Relaxed structures from a DFT study of S substituting for W at the (211) twin boundary in C11b WSi2

They can include metastable forms and reference structures, such as a clean host or a free molecule. Learned potentials proposed many of the starting structures, and made any amorphous part.

A periodic cell (SSi108W53), relaxed in r2SCAN with the first 27 atoms held:
162
Lattice="9.3358 3.9674 0 -2.8725 7.9348 0 0 0 25.8618" pbc="T T T"
W 0.801 2.884 0
Si 3.208 4.11 0
Si 0.976 5.38 0
Si 8.158 5.38 0
W 2.955 6.852 0
Si -1.82 8.077 0
Si 5.362 8.077 0
Si 3.13 9.347 0
W 5.109 10.819 0
Si 2.856 1.69 1.214
Si 5.011 5.657 1.214
Si 7.165 9.625 1.214
W 5.042 3.079 1.57
W 0.015 7.047 1.57
W 7.197 7.046 1.57
Si 0.013 4.447 1.991
Si 7.195 4.447 1.991
Si 2.168 8.414 1.991
Si 0.013 4.447 23.871
Si 7.195 4.447 23.871
Si 2.168 8.414 23.871
W 5.042 3.079 24.292
W 0.015 7.047 24.292
W 7.197 7.046 24.292
Si 2.856 1.69 24.648
Si 5.011 5.657 24.648
Si 7.165 9.625 24.648
Si 0.041 1.907 2.441
Si 2.196 5.874 2.438
Si 4.353 9.842 2.436
W 2.152 3.314 2.956
W 4.308 7.284 2.95
W 6.462 11.251 2.961
Si 4.295 4.71 3.417
Si -0.732 8.678 3.424
Si 6.45 8.679 3.42
Si 4.327 2.175 3.853
Si -0.701 6.144 3.861
Si 6.481 6.145 3.857
W -0.706 3.573 4.339
W 6.474 3.572 4.336
W 1.449 7.538 4.337
Si 1.444 4.986 4.83
Si 8.629 4.988 4.836
Si 3.604 8.954 4.825
Si 3.618 6.414 5.247
Si 1.457 2.446 5.263
Si 5.77 10.382 5.265
W 3.615 3.843 5.759
W -1.406 7.812 5.783
W 5.769 7.808 5.765
Si -1.422 5.237 6.232
Si 5.768 5.241 6.219
Si 0.742 9.209 6.218
Si 5.771 2.704 6.692
Si 0.746 6.665 6.689
Si 7.922 6.674 6.694
W 7.913 4.103 7.149
W 2.9 8.067 7.145
W 0.733 4.103 7.155
Si 2.906 5.486 7.624
Si 5.039 9.463 7.649
Si 0.73 1.537 7.662
Si 2.895 2.946 8.079
Si -2.133 6.921 8.094
Si 5.059 6.92 8.091
W 5.063 4.353 8.596
W 0.035 8.335 8.594
W 7.189 8.336 8.6
Si 2.172 9.733 9.012
Si 0.015 5.765 9.069
Si 7.214 5.774 9.061
Si 2.172 7.142 9.401
Si 0.089 3.227 9.524
Si 7.24 3.233 9.491
W 0.032 0.668 9.932
W 2.226 4.637 9.912
W 4.318 8.585 9.996
Si 2.198 2.041 10.518
Si 4.351 5.996 10.497
Si 6.486 10.011 10.495
Si 4.339 3.507 10.945
Si -0.745 7.503 10.908
Si 6.513 7.456 10.96
W -0.669 4.88 11.351
W 6.525 4.864 11.355
S 2.314 8.167 11.504
Si -0.643 2.293 11.715
Si 1.56 6.013 11.821
Si 3.886 10.331 11.777
Si 3.458 2.375 12.763
W 1.315 1.103 12.944
Si -1.656 6.54 12.915
Si 5.523 6.5 12.9
W 3.568 4.988 12.982
W 5.724 9.001 12.953
Si 8.332 3.822 13.103
Si 1.19 3.768 13.161
Si 3.427 7.683 13.482
Si -0.764 2.28 14.141
Si 1.372 6.288 14.149
Si 3.451 10.206 14.077
W 6.399 4.845 14.529
W -0.775 4.856 14.52
W 1.357 8.817 14.608
Si 4.227 3.455 14.927
Si 6.435 7.433 14.946
Si -0.773 7.46 14.952
Si 2.073 2.065 15.371
Si 4.248 5.995 15.417
Si 6.387 9.987 15.379
W -0.042 0.641 15.883
W 2.113 4.618 15.881
W 4.27 8.567 15.862
Si -0.022 3.215 16.369
Si 7.151 3.204 16.35
Si 2.122 7.163 16.403
Si 7.139 5.745 16.809
Si -0.05 5.753 16.81
Si 2.108 9.721 16.831
W 4.99 4.35 17.296
W -0.048 8.325 17.309
W 7.138 8.324 17.288
Si 2.837 2.946 17.771
Si -2.187 6.913 17.776
Si 4.996 6.911 17.776
Si 0.678 1.518 18.212
Si 2.837 5.479 18.221
Si 4.994 9.451 18.222
W 0.684 4.091 18.705
W 7.866 4.088 18.7
W 2.847 8.059 18.707
Si 5.721 2.693 19.179
Si 0.69 6.66 19.178
Si 7.873 6.66 19.175
Si -1.466 5.231 19.637
Si 5.716 5.23 19.637
Si 0.686 9.199 19.64
W 3.569 3.83 20.105
W -1.461 7.798 20.106
W 5.725 7.798 20.102
Si 1.421 2.435 20.601
Si 3.578 6.402 20.605
Si 5.732 10.371 20.602
Si 1.412 4.979 21.03
Si 8.593 4.978 21.027
Si 3.567 8.946 21.032
W -0.734 3.565 21.524
W 6.448 3.565 21.526
W 1.421 7.533 21.524
Si 4.301 2.17 22.007
Si -0.726 6.138 22.006
Si 6.457 6.138 22.006
Si 4.274 4.705 22.443
Si -0.754 8.673 22.443
Si 6.428 8.673 22.443
W 2.133 3.309 22.908
W 4.288 7.277 22.908
W 6.441 11.244 22.908
Si 0.028 1.903 23.418
Si 2.183 5.87 23.42
Si 4.337 9.837 23.42

A periodic cell (SSi108W53), relaxed in r2SCAN with the first 27 atoms held:
162
Lattice="9.3358 3.9674 0 -2.8725 7.9348 0 0 0 25.8618" pbc="T T T"
W 0.801 2.884 0
Si 3.208 4.11 0
Si 0.976 5.38 0
Si 8.158 5.38 0
W 2.955 6.852 0
Si -1.82 8.077 0
Si 5.362 8.077 0
Si 3.13 9.347 0
W 5.109 10.819 0
Si 2.856 1.69 1.214
Si 5.011 5.657 1.214
Si 7.165 9.625 1.214
W 5.042 3.079 1.57
W 0.015 7.047 1.57
W 7.197 7.046 1.57
Si 0.013 4.447 1.991
Si 7.195 4.447 1.991
Si 2.168 8.414 1.991
Si 0.013 4.447 23.871
Si 7.195 4.447 23.871
Si 2.168 8.414 23.871
W 5.042 3.079 24.292
W 0.015 7.047 24.292
W 7.197 7.046 24.292
Si 2.856 1.69 24.648
Si 5.011 5.657 24.648
Si 7.165 9.625 24.648
Si 0.039 1.904 2.44
Si 2.195 5.872 2.437
Si 4.349 9.841 2.441
W 2.149 3.313 2.952
W 4.305 7.282 2.954
W 6.456 11.248 2.954
Si 4.293 4.71 3.419
Si -0.737 8.676 3.419
Si 6.445 8.677 3.422
Si 4.324 2.175 3.854
Si -0.706 6.141 3.857
Si 6.477 6.142 3.861
W -0.711 3.568 4.338
W 6.475 3.571 4.343
W 1.446 7.536 4.331
Si 1.442 4.982 4.828
Si 8.623 4.984 4.84
Si 3.597 8.952 4.833
Si 1.455 2.44 5.256
Si 3.611 6.409 5.258
Si 5.765 10.377 5.265
W 3.607 3.839 5.754
W -1.423 7.802 5.756
W 5.762 7.805 5.765
Si -1.429 5.234 6.224
Si 5.755 5.236 6.237
Si 0.733 9.202 6.211
Si 5.763 2.701 6.689
Si 0.742 6.663 6.67
Si 7.917 6.668 6.694
W 2.886 8.064 7.148
W 0.731 4.094 7.15
W 7.92 4.103 7.181
Si 0.74 1.528 7.65
Si 2.886 5.494 7.646
Si 5.031 9.46 7.659
Si 2.906 2.96 8.069
Si -2.133 6.917 8.087
Si 5.042 6.917 8.085
W 0.025 8.329 8.538
W 5.045 4.367 8.582
W 7.2 8.33 8.585
Si 0.023 5.743 9.024
Si 2.166 9.736 9.046
Si 7.187 5.763 9.069
Si 0.054 3.216 9.527
Si 7.208 3.223 9.522
Si 2.188 7.184 9.495
W 2.184 4.619 9.944
W 0.046 0.657 10.011
W 4.321 8.588 9.955
Si 2.204 2.067 10.37
Si 4.288 6.02 10.479
Si 6.429 9.97 10.474
Si -0.601 7.396 10.832
Si 6.434 7.458 10.935
Si 4.287 3.474 11.007
W -0.702 4.867 11.342
W 1.434 8.815 11.308
W 6.452 4.85 11.356
Si 1.498 6.241 11.737
Si 3.567 10.184 11.708
Si -0.842 2.367 11.758
S 0.723 0.578 12.432
Si 3.018 2.385 12.917
W 3.516 5.034 12.93
Si -1.702 6.426 12.934
Si 5.452 6.512 12.941
W 5.628 9.012 12.935
Si 8.042 3.649 13.009
Si 1.112 3.896 13.004
Si 3.211 7.782 12.955
Si -0.733 2.279 14.144
Si 1.423 6.262 14.146
Si 3.498 10.174 14.172
W -0.755 4.845 14.533
W 6.411 4.845 14.521
W 1.389 8.809 14.539
Si 4.24 3.466 14.869
Si 6.443 7.443 14.94
Si -0.763 7.465 14.976
Si 2.068 2.016 15.388
Si 4.248 6.016 15.39
Si 6.397 10.005 15.381
W 2.13 4.607 15.887
W 4.29 8.582 15.902
W -0.02 0.649 15.954
Si -0.011 3.214 16.379
Si 7.17 3.218 16.366
Si 2.146 7.182 16.367
Si -0.034 5.762 16.808
Si 7.147 5.763 16.807
Si 2.116 9.726 16.809
W 4.996 4.36 17.28
W -0.016 8.321 17.313
W 7.152 8.331 17.299
Si 2.854 2.946 17.766
Si -2.165 6.907 17.785
Si 5.007 6.913 17.78
Si 0.701 1.525 18.225
Si 2.846 5.486 18.209
Si 4.999 9.456 18.209
W 0.701 4.095 18.717
W 7.877 4.097 18.71
W 2.853 8.061 18.712
Si 5.732 2.697 19.171
Si 0.706 6.662 19.178
Si 7.884 6.666 19.175
Si -1.455 5.232 19.642
Si 5.724 5.233 19.629
Si 0.702 9.202 19.643
W 3.579 3.834 20.103
W -1.448 7.801 20.112
W 5.733 7.801 20.106
Si 1.433 2.44 20.604
Si 3.586 6.406 20.6
Si 5.741 10.373 20.6
Si 1.421 4.983 21.032
Si 8.602 4.983 21.028
Si 3.574 8.95 21.027
W -0.727 3.567 21.53
W 6.454 3.568 21.526
W 1.428 7.535 21.529
Si 4.308 2.173 22.006
Si -0.72 6.139 22.006
Si 6.461 6.139 22.003
Si 4.279 4.708 22.44
Si -0.748 8.676 22.443
Si 6.433 8.676 22.442
W 2.139 3.312 22.911
W 4.293 7.279 22.91
W 6.446 11.246 22.911
Si 0.032 1.903 23.42
Si 2.187 5.871 23.42
Si 4.34 9.839 23.418

A periodic cell (SSi108W53), relaxed in r2SCAN with the first 27 atoms held:
162
Lattice="9.3358 3.9674 0 -2.8725 7.9348 0 0 0 25.8618" pbc="T T T"
W 0.801 2.884 0
Si 3.208 4.11 0
Si 0.976 5.38 0
Si 8.158 5.38 0
W 2.955 6.852 0
Si -1.82 8.077 0
Si 5.362 8.077 0
Si 3.13 9.347 0
W 5.109 10.819 0
Si 2.856 1.69 1.214
Si 5.011 5.657 1.214
Si 7.165 9.625 1.214
W 5.042 3.079 1.57
W 0.015 7.047 1.57
W 7.197 7.046 1.57
Si 0.013 4.447 1.991
Si 7.195 4.447 1.991
Si 2.168 8.414 1.991
Si 0.013 4.447 23.871
Si 7.195 4.447 23.871
Si 2.168 8.414 23.871
W 5.042 3.079 24.292
W 0.015 7.047 24.292
W 7.197 7.046 24.292
Si 2.856 1.69 24.648
Si 5.011 5.657 24.648
Si 7.165 9.625 24.648
Si 0.036 1.905 2.442
Si 2.192 5.873 2.436
Si 4.343 9.839 2.444
W 2.14 3.313 2.949
W 4.298 7.279 2.962
W 6.453 11.246 2.957
Si 4.286 4.71 3.416
Si -0.742 8.676 3.415
Si 6.439 8.675 3.422
Si 4.316 2.177 3.856
Si -0.712 6.142 3.854
Si 6.471 6.141 3.86
W -0.718 3.57 4.345
W 6.467 3.569 4.338
W 1.436 7.542 4.335
Si 1.441 4.991 4.817
Si 8.608 4.978 4.834
Si 3.584 8.948 4.84
Si 1.453 2.437 5.248
Si 3.593 6.405 5.285
Si 5.745 10.374 5.263
W 3.605 3.832 5.746
W -1.44 7.807 5.763
W 5.747 7.803 5.771
Si -1.446 5.24 6.218
Si 5.733 5.232 6.225
Si 0.714 9.208 6.226
Si 5.744 2.69 6.693
Si 0.722 6.674 6.673
Si 7.896 6.655 6.683
W 0.713 4.103 7.108
W 7.878 4.087 7.171
W 2.867 8.054 7.174
Si 0.727 1.518 7.639
Si 2.844 5.46 7.707
Si 5.023 9.45 7.665
Si 2.889 2.986 8.046
Si -2.143 6.906 8.085
Si 5.031 6.911 8.097
W 5.014 4.355 8.614
W 0.011 8.34 8.601
W 7.197 8.323 8.585
Si 0.01 5.772 8.999
Si 7.158 5.733 9.075
Si 2.156 9.723 9.08
Si -0.058 3.129 9.363
Si 7.227 3.196 9.529
Si 2.199 7.184 9.527
W 0.018 0.619 9.949
W 4.34 8.579 9.973
S 1.639 3.965 10.493
Si 4.225 5.982 10.525
Si 6.476 9.962 10.498
Si 2.075 1.842 10.63
Si 6.47 7.437 10.924
Si 4.446 3.499 10.985
Si -0.665 7.365 10.956
W -0.595 4.794 11.348
W 6.523 4.85 11.385
W 1.453 8.845 11.37
Si -0.667 2.225 11.749
Si 1.611 6.265 11.727
Si 3.667 10.205 11.755
Si 3.343 2.579 12.92
Si -1.645 6.483 12.929
Si 5.55 6.531 12.924
W 5.702 9.015 12.932
W 1.371 1.04 12.997
Si 8.313 3.802 13.002
W 3.581 5.084 12.989
Si 3.296 7.809 13.025
Si 1.206 3.808 13.278
Si 1.416 6.291 14.129
Si 3.585 10.219 14.147
Si -0.725 2.265 14.153
W -0.744 4.848 14.534
W 6.446 4.854 14.527
W 1.396 8.836 14.531
Si 4.305 3.473 14.946
Si 6.446 7.451 14.947
Si -0.741 7.444 14.956
Si 2.112 2.054 15.402
Si 4.267 6.028 15.376
Si 6.419 9.992 15.389
W 0 0.647 15.905
W 2.14 4.612 15.857
W 4.306 8.586 15.889
Si 0.005 3.212 16.384
Si 7.194 3.22 16.368
Si 2.162 7.19 16.361
Si -0.013 5.757 16.813
Si 7.165 5.755 16.811
Si 2.138 9.726 16.812
W 5.013 4.364 17.289
W -0.007 8.326 17.296
W 7.171 8.328 17.291
Si 2.869 2.952 17.776
Si -2.159 6.914 17.783
Si 5.022 6.916 17.778
Si 0.706 1.521 18.217
Si 2.86 5.49 18.212
Si 5.012 9.457 18.21
W 0.713 4.097 18.706
W 7.888 4.095 18.709
W 2.863 8.063 18.703
Si 5.741 2.698 19.174
Si 0.715 6.665 19.177
Si 7.895 6.664 19.177
Si -1.445 5.234 19.64
Si 5.735 5.235 19.639
Si 0.709 9.203 19.639
W 3.587 3.836 20.101
W -1.44 7.803 20.104
W 5.742 7.803 20.102
Si 1.439 2.439 20.603
Si 3.593 6.407 20.601
Si 5.746 10.374 20.602
Si 1.427 4.983 21.031
Si 8.608 4.982 21.031
Si 3.581 8.95 21.028
W -0.722 3.568 21.524
W 6.459 3.568 21.525
W 1.432 7.536 21.524
Si 4.312 2.173 22.006
Si -0.715 6.14 22.006
Si 6.466 6.141 22.005
Si 4.282 4.708 22.442
Si -0.744 8.676 22.443
Si 6.436 8.676 22.443
W 2.141 3.312 22.908
W 4.295 7.279 22.907
W 6.45 11.247 22.908
Si 0.034 1.904 23.421
Si 2.189 5.871 23.421
Si 4.342 9.839 23.421

A periodic cell (SSi108W53), relaxed in r2SCAN with the first 27 atoms held:
162
Lattice="9.3358 3.9674 0 -2.8725 7.9348 0 0 0 25.8618" pbc="T T T"
W 0.801 2.884 0
Si 3.208 4.11 0
Si 0.976 5.38 0
Si 8.158 5.38 0
W 2.955 6.852 0
Si -1.82 8.077 0
Si 5.362 8.077 0
Si 3.13 9.347 0
W 5.109 10.819 0
Si 2.856 1.69 1.214
Si 5.011 5.657 1.214
Si 7.165 9.625 1.214
W 5.042 3.079 1.57
W 0.015 7.047 1.57
W 7.197 7.046 1.57
Si 0.013 4.447 1.991
Si 7.195 4.447 1.991
Si 2.168 8.414 1.991
Si 0.013 4.447 23.871
Si 7.195 4.447 23.871
Si 2.168 8.414 23.871
W 5.042 3.079 24.292
W 0.015 7.047 24.292
W 7.197 7.046 24.292
Si 2.856 1.69 24.648
Si 5.011 5.657 24.648
Si 7.165 9.625 24.648
Si 0.046 1.91 2.44
Si 2.2 5.878 2.441
Si 4.356 9.845 2.437
W 4.312 7.288 2.95
W 2.158 3.32 2.954
W 6.469 11.257 2.956
Si 4.301 4.715 3.421
Si -0.724 8.685 3.425
Si 6.456 8.684 3.42
Si 4.334 2.182 3.86
Si 6.488 6.149 3.858
Si -0.691 6.151 3.861
W -0.696 3.58 4.337
W 6.483 3.578 4.336
W 1.455 7.545 4.333
Si 1.456 4.995 4.834
Si 8.639 4.997 4.835
Si 3.613 8.966 4.824
Si 1.471 2.456 5.266
Si 3.627 6.421 5.257
Si 5.783 10.392 5.261
W 3.626 3.85 5.764
W -1.391 7.824 5.784
W 5.784 7.819 5.759
Si 5.776 5.246 6.223
Si -1.405 5.251 6.229
Si 0.759 9.221 6.23
Si 5.779 2.711 6.714
Si 0.766 6.681 6.692
Si 7.937 6.685 6.69
W 7.931 4.119 7.143
W 2.911 8.077 7.126
W 0.752 4.117 7.156
Si 2.905 5.519 7.649
Si 5.065 9.481 7.631
Si 0.748 1.554 7.664
Si 2.918 2.967 8.089
Si -2.117 6.938 8.092
Si 5.072 6.919 8.078
W 5.065 4.364 8.604
W 0.056 8.355 8.617
W 7.227 8.354 8.587
Si 7.221 5.783 9.049
Si 0.037 5.795 9.067
Si 2.206 9.703 9.095
Si 7.265 3.242 9.484
Si 0.088 3.251 9.512
Si 2.251 7.235 9.453
W 0.044 0.692 9.944
W 2.21 4.678 9.949
W 4.402 8.613 9.894
Si 2.2 2.066 10.507
Si 4.319 6.072 10.491
Si 6.48 10.029 10.483
Si -0.762 7.505 10.912
Si 6.498 7.469 10.92
Si 4.324 3.528 10.956
W 6.513 4.859 11.328
W -0.666 4.894 11.359
Si -0.674 2.305 11.696
Si 3.696 10.212 11.707
Si 1.505 6.051 11.832
S 1.875 8.243 12.171
Si 3.281 2.484 12.781
Si -1.718 6.531 12.915
Si 5.545 6.468 12.864
W 5.684 8.981 12.932
W 1.239 1.092 12.966
Si 8.251 3.79 12.967
W 3.496 5.036 13.023
Si 1.079 3.771 13.088
Si 3.519 7.631 13.513
Si 3.45 10.227 14.041
Si -0.789 2.241 14.152
Si 1.353 6.186 14.229
W -0.801 4.834 14.519
W 6.376 4.832 14.524
W 1.27 8.791 14.522
Si 4.213 3.441 14.924
Si -0.828 7.434 14.938
Si 6.407 7.418 14.932
Si 2.043 2.039 15.392
Si 4.234 5.971 15.439
Si 6.354 9.969 15.369
W 4.227 8.553 15.837
W -0.061 0.625 15.905
W 2.107 4.586 15.92
Si 7.133 3.191 16.342
Si -0.047 3.195 16.373
Si 2.099 7.157 16.41
Si -0.074 5.73 16.814
Si 7.117 5.73 16.809
Si 2.094 9.703 16.812
W 4.975 4.33 17.29
W -0.055 8.303 17.289
W 7.112 8.31 17.28
Si 2.824 2.924 17.786
Si -2.207 6.896 17.776
Si 4.981 6.902 17.777
Si 0.66 1.502 18.212
Si 2.821 5.466 18.227
Si 4.976 9.439 18.224
W 0.666 4.077 18.708
W 7.848 4.073 18.698
W 2.834 8.048 18.702
Si 5.706 2.68 19.178
Si 0.676 6.648 19.18
Si 7.859 6.648 19.175
Si -1.479 5.219 19.638
Si 5.704 5.218 19.637
Si 0.677 9.184 19.64
W 3.558 3.82 20.104
W -1.47 7.789 20.1
W 5.712 7.788 20.1
Si 1.411 2.426 20.603
Si 3.569 6.393 20.606
Si 5.72 10.362 20.601
Si 1.402 4.97 21.031
Si 8.583 4.969 21.026
Si 3.558 8.938 21.033
W -0.743 3.558 21.523
W 6.439 3.558 21.524
W 1.414 7.526 21.522
Si 4.295 2.164 22.008
Si -0.732 6.132 22.007
Si 6.45 6.132 22.008
Si 4.268 4.7 22.445
Si -0.759 8.668 22.443
Si 6.423 8.668 22.443
W 2.128 3.304 22.905
W 4.283 7.272 22.906
W 6.437 11.239 22.904
Si 0.025 1.899 23.419
Si 2.18 5.867 23.421
Si 4.334 9.835 23.421

A periodic cell (SSi108W53), relaxed in r2SCAN with the first 27 atoms held:
162
Lattice="9.3358 3.9674 0 -2.8725 7.9348 0 0 0 25.8618" pbc="T T T"
W 0.801 2.884 0
Si 3.208 4.11 0
Si 0.976 5.38 0
Si 8.158 5.38 0
W 2.955 6.852 0
Si -1.82 8.077 0
Si 5.362 8.077 0
Si 3.13 9.347 0
W 5.109 10.819 0
Si 2.856 1.69 1.214
Si 5.011 5.657 1.214
Si 7.165 9.625 1.214
W 5.042 3.079 1.57
W 0.015 7.047 1.57
W 7.197 7.046 1.57
Si 0.013 4.447 1.991
Si 7.195 4.447 1.991
Si 2.168 8.414 1.991
Si 0.013 4.447 23.871
Si 7.195 4.447 23.871
Si 2.168 8.414 23.871
W 5.042 3.079 24.292
W 0.015 7.047 24.292
W 7.197 7.046 24.292
Si 2.856 1.69 24.648
Si 5.011 5.657 24.648
Si 7.165 9.625 24.648
Si 0.045 1.908 2.438
Si 2.198 5.876 2.438
Si 4.355 9.843 2.433
W 2.155 3.317 2.955
W 4.309 7.285 2.95
W 6.466 11.254 2.959
Si 4.297 4.712 3.419
Si -0.727 8.681 3.424
Si 6.453 8.681 3.418
Si 4.33 2.179 3.857
Si -0.695 6.148 3.859
Si 6.485 6.146 3.854
W -0.7 3.576 4.337
W 6.478 3.574 4.336
W 1.452 7.542 4.336
Si 1.451 4.989 4.831
Si 8.634 4.992 4.833
Si 3.608 8.96 4.819
Si 1.464 2.451 5.264
Si 3.623 6.416 5.252
Si 5.777 10.387 5.258
W 3.619 3.845 5.763
W -1.397 7.818 5.785
W 5.777 7.812 5.759
Si -1.411 5.244 6.227
Si 5.77 5.239 6.216
Si 0.753 9.214 6.226
Si 5.771 2.702 6.708
Si 0.758 6.674 6.688
Si 7.929 6.679 6.685
W 7.922 4.11 7.147
W 2.915 8.073 7.136
W 0.741 4.11 7.159
Si 2.9 5.508 7.64
Si 5.06 9.473 7.613
Si 0.738 1.546 7.659
Si 2.909 2.957 8.087
Si -2.127 6.931 8.09
Si 5.064 6.918 8.076
W 5.068 4.338 8.59
W 0.043 8.348 8.614
W 7.2 8.348 8.59
Si 7.217 5.774 9.041
Si 0.025 5.782 9.065
Si 2.191 9.687 9.103
Si 2.217 7.217 9.432
Si 0.084 3.241 9.514
Si 7.255 3.232 9.489
W 0.029 0.681 9.934
W 2.213 4.682 9.938
W 4.373 8.578 9.974
Si 4.349 6.016 10.437
Si 2.186 2.062 10.508
Si 6.479 10.02 10.492
Si 4.325 3.522 10.945
Si 6.533 7.436 10.928
Si -0.777 7.505 10.893
W 6.504 4.871 11.326
W -0.676 4.882 11.355
Si -0.659 2.291 11.705
Si 3.711 10.284 11.752
Si 1.468 6.003 11.862
S 1.647 8.241 12.244
Si 3.711 7.64 12.275
Si 3.281 2.522 12.792
W 3.525 5.065 12.945
Si -1.678 6.545 12.915
W 5.739 8.98 12.914
W 1.246 1.102 12.956
Si 8.267 3.777 13.038
Si 5.636 6.454 12.976
Si 1.092 3.774 13.139
Si 3.435 10.111 14.059
Si -0.783 2.253 14.171
Si 1.405 6.227 14.253
W -0.787 4.846 14.523
W 6.403 4.801 14.535
W 1.226 8.827 14.555
Si 4.234 3.455 14.932
Si -0.825 7.436 14.961
Si 6.4 7.449 14.976
Si 2.052 2.053 15.406
Si 4.216 6.021 15.377
Si 6.354 9.98 15.376
W -0.05 0.633 15.904
W 2.108 4.59 15.915
W 4.261 8.576 15.908
Si -0.038 3.205 16.386
Si 7.141 3.182 16.354
Si 2.14 7.188 16.375
Si -0.056 5.744 16.82
Si 7.122 5.733 16.815
Si 2.098 9.72 16.819
W 4.977 4.35 17.288
W -0.048 8.31 17.302
W 7.134 8.316 17.291
Si 2.833 2.936 17.791
Si -2.198 6.902 17.783
Si 4.986 6.902 17.776
Si 0.67 1.509 18.217
Si 2.828 5.481 18.219
Si 4.976 9.446 18.208
W 0.676 4.085 18.715
W 7.857 4.082 18.709
W 2.832 8.054 18.71
Si 5.712 2.689 19.175
Si 0.686 6.656 19.18
Si 7.865 6.654 19.177
Si -1.473 5.225 19.643
Si 5.709 5.225 19.637
Si 0.684 9.192 19.643
W 3.564 3.828 20.108
W -1.465 7.794 20.107
W 5.718 7.794 20.105
Si 1.417 2.431 20.605
Si 3.573 6.399 20.605
Si 5.725 10.366 20.602
Si 1.407 4.976 21.032
Si 8.587 4.975 21.028
Si 3.563 8.943 21.029
W -0.738 3.562 21.527
W 6.443 3.562 21.527
W 1.417 7.53 21.528
Si 4.299 2.168 22.007
Si -0.729 6.136 22.008
Si 6.452 6.135 22.006
Si 4.271 4.704 22.444
Si -0.756 8.671 22.444
Si 6.425 8.671 22.443
W 2.131 3.308 22.909
W 4.285 7.276 22.909
W 6.439 11.242 22.909
Si 0.026 1.901 23.419
Si 2.182 5.868 23.421
Si 4.335 9.836 23.419

A slab (SSi108W53), relaxed in r2SCAN with the first 27 atoms held:
162
Lattice="9.3358 3.9674 0 -2.8725 7.9348 0 0 0 38.05" pbc="T T F"
Si 0.029 4.459 16.328
Si 7.211 4.459 16.328
Si 2.183 8.426 16.328
W 5.057 3.091 16.752
W 0.03 7.058 16.752
W 7.212 7.058 16.752
Si 2.868 1.698 17.099
Si 5.023 5.665 17.099
Si 7.177 9.633 17.099
W 0.805 2.892 18.322
Si 3.208 4.113 18.301
Si 0.98 5.388 18.327
Si 8.161 5.387 18.327
W 2.959 6.859 18.322
Si -1.819 8.081 18.301
Si 5.363 8.081 18.301
Si 3.134 9.355 18.327
W 5.113 10.826 18.322
Si 2.838 1.694 19.545
Si 4.993 5.662 19.545
Si 7.147 9.629 19.545
W 5.024 3.082 19.888
W -0.003 7.05 19.888
W 7.179 7.05 19.888
Si 0.002 4.45 20.311
Si 7.183 4.449 20.311
Si 2.156 8.417 20.311
Si 1.235 6.332 6.494
Si 8.416 6.332 6.494
Si 3.389 10.3 6.494
W -0.725 4.819 7.057
W 6.456 4.819 7.057
W 1.429 8.787 7.057
Si 4.274 3.494 7.413
Si -0.753 7.462 7.413
Si 6.428 7.462 7.413
Si 2.178 2.005 7.846
Si 4.332 5.973 7.846
Si 6.487 9.94 7.846
W 0.004 0.66 8.361
W 2.158 4.627 8.361
W 4.313 8.595 8.361
Si 0.028 3.203 8.73
Si 7.209 3.203 8.73
Si 2.182 7.17 8.73
Si 0.004 5.776 9.274
Si 7.186 5.776 9.274
Si 2.159 9.743 9.274
W 5.041 4.364 9.784
W 0.014 8.332 9.784
W 7.196 8.332 9.784
Si 2.884 2.96 10.198
Si -2.143 6.927 10.198
Si 5.039 6.927 10.198
Si 0.731 1.537 10.644
Si 2.886 5.504 10.644
Si 5.04 9.472 10.644
W 0.737 4.106 11.154
W 7.918 4.106 11.154
W 2.892 8.074 11.154
Si 5.769 2.704 11.621
Si 0.742 6.672 11.621
Si 7.923 6.672 11.621
Si -1.421 5.253 12.089
Si 5.761 5.253 12.089
Si 0.734 9.22 12.089
W 3.608 3.849 12.567
W -1.419 7.816 12.567
W 5.763 7.816 12.567
Si 1.462 2.45 13.047
Si 3.616 6.418 13.047
Si 5.771 10.385 13.046
Si 1.448 4.995 13.47
Si 8.629 4.995 13.47
Si 3.602 8.962 13.471
W -0.699 3.582 13.981
W 6.483 3.582 13.981
W 1.456 7.549 13.981
Si 4.332 2.186 14.457
Si -0.694 6.153 14.457
Si 6.487 6.153 14.457
Si 4.301 4.723 14.888
Si -0.726 8.69 14.888
Si 6.455 8.69 14.888
W 2.158 3.325 15.372
W 4.313 7.293 15.372
W 6.467 11.26 15.372
Si 0.05 1.916 15.87
Si 2.204 5.883 15.87
Si 4.358 9.851 15.87
Si 0.022 1.909 20.768
Si 2.178 5.877 20.766
Si 4.331 9.845 20.77
W 2.131 3.317 21.28
W 4.285 7.284 21.282
W 6.436 11.251 21.28
Si -0.757 8.679 21.748
Si 6.424 8.68 21.75
Si 4.271 4.712 21.753
Si 4.304 2.177 22.182
Si -0.725 6.144 22.182
Si 6.457 6.143 22.184
W -0.733 3.571 22.658
W 6.449 3.572 22.663
W 1.424 7.54 22.656
Si 1.418 4.988 23.159
Si 8.597 4.987 23.17
Si 3.57 8.955 23.168
Si 1.433 2.443 23.586
Si 3.586 6.412 23.59
Si 5.739 10.379 23.592
W 3.581 3.841 24.093
W -1.452 7.807 24.077
W 5.735 7.808 24.089
Si -1.454 5.237 24.552
Si 5.732 5.239 24.559
Si 0.707 9.207 24.551
Si 5.731 2.7 25.031
Si 0.706 6.674 25.019
Si 7.884 6.665 25.026
W 0.7 4.1 25.473
W 7.885 4.099 25.502
W 2.868 8.067 25.485
Si 0.719 1.533 25.962
Si 2.857 5.5 25.962
Si 5.01 9.469 25.964
Si -2.161 6.922 26.417
Si 5.013 6.925 26.439
Si 2.845 2.942 26.46
W 5.011 4.354 26.909
W 0.002 8.321 26.86
W 7.158 8.32 26.893
Si -0.022 5.766 27.363
Si 7.148 5.756 27.421
Si 2.124 9.713 27.4
Si -0.001 3.199 27.81
Si 7.143 3.211 27.884
Si 2.13 7.184 27.87
W -0.009 0.645 28.288
W 2.127 4.603 28.275
W 4.277 8.587 28.305
Si 4.284 6.034 28.797
Si 6.442 9.983 28.762
Si 2.062 2.051 29.008
Si 4.202 3.457 29.183
Si -0.72 7.449 29.174
Si 6.474 7.431 29.348
W -0.731 4.907 29.624
W 6.467 4.87 29.739
W 1.37 8.802 29.731
Si -0.72 2.302 30.11
Si 1.418 6.227 30.213
Si 3.719 10.194 30.316
Si 8.599 3.722 30.593
Si 1.407 3.803 30.715
Si 3.56 7.708 30.694
W 3.564 5.154 30.985
W 5.818 9.102 31.04
Si 4.718 3.014 31.468
Si -1.338 6.404 31.493
Si 5.514 6.66 31.664
S -0.156 8.154 31.917
